Relaxed point defects in TiZrN2 (R-3m)

Each is one defect in a periodic cell, named by the atoms that it adds and removes. Nearby atoms may have rearranged, and its site needn't be the most stable one. Unless it was free, the lattice is the bulk crystal's, which may come from another functional.

One interstitial H atom (HN6Ti3Zr3), relaxed in r2SCAN with the lattice free:
13
Lattice="0 -1.8256 5.1207 -4.7318 -2.7315 0.0024 4.7318 -2.7315 0.0024" pbc="T T T"
Ti -4.714 -2.755 0.086
Ti -1.596 -2.755 0.086
Ti 1.577 -2.722 0.105
N -1.462 -4.504 1.242
N -0.116 -1.772 1.239
N 1.577 -4.689 1.251
H 1.577 -2.739 1.935
Zr -3.155 -3.69 2.634
Zr 0.026 -3.644 2.629
Zr 3.128 -3.644 2.629
N 0.007 -5.473 3.968
N -1.585 -2.741 3.966
N 1.577 -2.768 4.11
